Relaxed structures: Sr2TeBr2

In Sr2TeBr2, a fraction x of the Br atoms was replaced by Cl. Every composition used one cell of 10 atoms with 4 of these sites, and the atoms and the lattice relaxed.

Sr2TeBr2 (P-3m1), relaxed in rVV10 (our DFT code):
{"group": "P-3m1", "cell": {"a": 4.862, "c": 8.7}, "sites": [["Br", "2d", "1/3", "2/3", 0.3687], ["Sr", "2d", "1/3", "2/3", 0.7797], ["Te", "1a", 0, 0, 0]]}

Sr2TeBr2 (P-3m1), relaxed in r2SCAN+rVV10 (our DFT code):
{"group": "P-3m1", "cell": {"a": 4.84, "c": 8.612}, "sites": [["Br", "2d", "1/3", "2/3", 0.368], ["Sr", "2d", "1/3", "2/3", 0.7792], ["Te", "1a", 0, 0, 0]]}

Sr2TeBr2 (started in P-3m1), relaxed in HSE06+D3(BJ) (our DFT code):
{"group": "C2/m", "cell": {"a": 8.292, "b": 4.788, "c": 8.483, "beta": 90.0}, "sites": [["Br", "4i", 0.1667, 0.5, 0.6316], ["Sr", "4i", 0.1667, 0.5, 0.2208], ["Te", "2a", 0, 0, 0]]}

Sr2TeBr2 (P-3m1), relaxed in optB88-vdW (CP2K):
{"group": "P-3m1", "cell": {"a": 4.809, "c": 8.897}, "sites": [["Br", "2d", "1/3", "2/3", 0.3668], ["Sr", "2d", "1/3", "2/3", 0.7844], ["Te", "1a", 0, 0, 0]]}

Sr4Te2Br3Cl (Cm), relaxed in rVV10 (our DFT code):
{"group": "Cm", "cell": {"a": 19.071, "b": 4.837, "c": 8.396, "beta": 116.04}, "sites": [["Br", "2a", 0.1872, 0, 0.8451], ["Br", "2a", 0.1879, 0.5, 0.3626], ["Br", "2a", 0.3144, 0.5, 0.1479], ["Cl", "2a", 0.3226, 0, 0.6571], ["Sr", "2a", 0.1063, 0, 0.4404], ["Sr", "2a", 0.1132, 0.5, 0.9451], ["Sr", "2a", 0.3835, 0.5, 0.5582], ["Sr", "2a", 0.3867, 0, 0.0456], ["Te", "2a", 0.0012, 0, 0.9992], ["Te", "2a", 0.497, 0, 0.4988]]}

Sr4Te2Br3Cl (Cm), relaxed in r2SCAN+rVV10 (our DFT code):
{"group": "Cm", "cell": {"a": 18.916, "b": 4.815, "c": 8.355, "beta": 116.14}, "sites": [["Br", "2a", 0.1868, 0, 0.8451], ["Br", "2a", 0.1875, 0.5, 0.3619], ["Br", "2a", 0.3146, 0.5, 0.1482], ["Cl", "2a", 0.3227, 0, 0.657], ["Sr", "2a", 0.1066, 0, 0.4407], ["Sr", "2a", 0.1133, 0.5, 0.9453], ["Sr", "2a", 0.3836, 0.5, 0.558], ["Sr", "2a", 0.3865, 0, 0.0457], ["Te", "2a", 0.0011, 0, 0.9993], ["Te", "2a", 0.4972, 0, 0.4988]]}

Sr4Te2Br3Cl (Cm), relaxed in HSE06+D3(BJ) (our DFT code):
{"group": "Cm", "cell": {"a": 18.674, "b": 4.76, "c": 8.26, "beta": 116.19}, "sites": [["Br", "2a", 0.187, 0, 0.8457], ["Br", "2a", 0.1875, 0.5, 0.3614], ["Br", "2a", 0.3146, 0.5, 0.1483], ["Cl", "2a", 0.3222, 0, 0.6564], ["Sr", "2a", 0.1067, 0, 0.4409], ["Sr", "2a", 0.1131, 0.5, 0.9451], ["Sr", "2a", 0.3838, 0.5, 0.5581], ["Sr", "2a", 0.3868, 0, 0.0459], ["Te", "2a", 0.0012, 0, 0.9993], ["Te", "2a", 0.4972, 0, 0.4989]]}

Sr2TeBrCl (P3m1), relaxed in r2SCAN+D3(BJ) (our DFT code):
{"group": "P3m1", "cell": {"a": 4.778, "c": 8.454}, "sites": [["Br", "1c", "2/3", "1/3", 0.6217], ["Cl", "1b", "1/3", "2/3", 0.3587], ["Sr", "1b", "1/3", "2/3", 0.7809], ["Sr", "1c", "2/3", "1/3", 0.2357], ["Te", "1a", 0, 0, 0.003]]}

Sr2TeBrCl (P3m1), relaxed in rVV10 (our DFT code):
{"group": "P3m1", "cell": {"a": 4.804, "c": 8.505}, "sites": [["Br", "1c", "2/3", "1/3", 0.6206], ["Cl", "1b", "1/3", "2/3", 0.3596], ["Sr", "1b", "1/3", "2/3", 0.7806], ["Sr", "1c", "2/3", "1/3", 0.2361], ["Te", "1a", 0, 0, 0.0031]]}

Sr2TeBrCl (P3m1), relaxed in r2SCAN+rVV10 (our DFT code):
{"group": "P3m1", "cell": {"a": 4.783, "c": 8.425}, "sites": [["Br", "1c", "2/3", "1/3", 0.6215], ["Cl", "1b", "1/3", "2/3", 0.3597], ["Sr", "1b", "1/3", "2/3", 0.7799], ["Sr", "1c", "2/3", "1/3", 0.236], ["Te", "1a", 0, 0, 0.0029]]}

Sr2TeBrCl (started in P3m1), relaxed in HSE06+D3(BJ) (our DFT code):
{"group": "Cm", "cell": {"a": 8.187, "b": 4.728, "c": 8.333, "beta": 90.0}, "sites": [["Br", "2a", 0.3333, 0, 0.3785], ["Cl", "2a", 0.1667, 0.5, 0.6402], ["Sr", "2a", 0.1667, 0.5, 0.2197], ["Sr", "2a", 0.3333, 0, 0.7645], ["Te", "2a", 0, 0, 0.9971]]}

Sr2TeBrCl (started in P3m1), relaxed in optB88-vdW (CP2K):
{"group": "Cm", "cell": {"a": 8.286, "b": 4.785, "c": 8.549, "beta": 90.0}, "sites": [["Br", "2a", 0.3333, 0, 0.6208], ["Cl", "2a", 0.1667, 0.5, 0.3591], ["Sr", "2a", 0.1667, 0.5, 0.783], ["Sr", "2a", 0.3334, 0, 0.2338], ["Te", "2a", 0.5, 0.5, 0.0033]]}

Sr4Te2BrCl3 (Cm), relaxed in rVV10 (our DFT code):
{"group": "Cm", "cell": {"a": 18.358, "b": 4.826, "c": 8.37, "beta": 117.1}, "sites": [["Br", "2a", 0.1884, 0, 0.855], ["Cl", "2a", 0.187, 0.5, 0.3528], ["Cl", "2a", 0.3143, 0, 0.6447], ["Cl", "2a", 0.3153, 0.5, 0.1517], ["Sr", "2a", 0.1155, 0.5, 0.9565], ["Sr", "2a", 0.1187, 0, 0.4445], ["Sr", "2a", 0.3797, 0.5, 0.5445], ["Sr", "2a", 0.3821, 0, 0.0514], ["Te", "2a", 0.0008, 0.5, 0.5006], ["Te", "2a", 0.4981, 0.5, 0.9983]]}

Sr4Te2BrCl3 (Cm), relaxed in r2SCAN+rVV10 (our DFT code):
{"group": "Cm", "cell": {"a": 18.24, "b": 4.8, "c": 8.324, "beta": 117.13}, "sites": [["Br", "2a", 0.1882, 0, 0.8548], ["Cl", "2a", 0.1868, 0.5, 0.3527], ["Cl", "2a", 0.3144, 0, 0.6448], ["Cl", "2a", 0.3154, 0.5, 0.1517], ["Sr", "2a", 0.1156, 0.5, 0.9562], ["Sr", "2a", 0.1186, 0, 0.4447], ["Sr", "2a", 0.38, 0.5, 0.5449], ["Sr", "2a", 0.3821, 0, 0.0512], ["Te", "2a", 0.0007, 0.5, 0.5005], ["Te", "2a", 0.4982, 0.5, 0.9985]]}

Sr4Te2BrCl3 (Cm), relaxed in HSE06+D3(BJ) (our DFT code):
{"group": "Cm", "cell": {"a": 18.051, "b": 4.744, "c": 8.224, "beta": 117.09}, "sites": [["Br", "2a", 0.1881, 0, 0.8547], ["Cl", "2a", 0.1867, 0.5, 0.3526], ["Cl", "2a", 0.3147, 0, 0.6454], ["Cl", "2a", 0.3156, 0.5, 0.1517], ["Sr", "2a", 0.1151, 0.5, 0.9557], ["Sr", "2a", 0.1182, 0, 0.4443], ["Sr", "2a", 0.3803, 0.5, 0.5452], ["Sr", "2a", 0.3823, 0, 0.0514], ["Te", "2a", 0.0008, 0.5, 0.5006], ["Te", "2a", 0.4981, 0.5, 0.9983]]}

Sr2TeCl2 (P-3m1), relaxed in rVV10 (our DFT code):
{"group": "P-3m1", "cell": {"a": 4.805, "c": 8.042}, "sites": [["Cl", "2d", "1/3", "2/3", 0.3743], ["Sr", "2d", "1/3", "2/3", 0.7591], ["Te", "1a", 0, 0, 0]]}
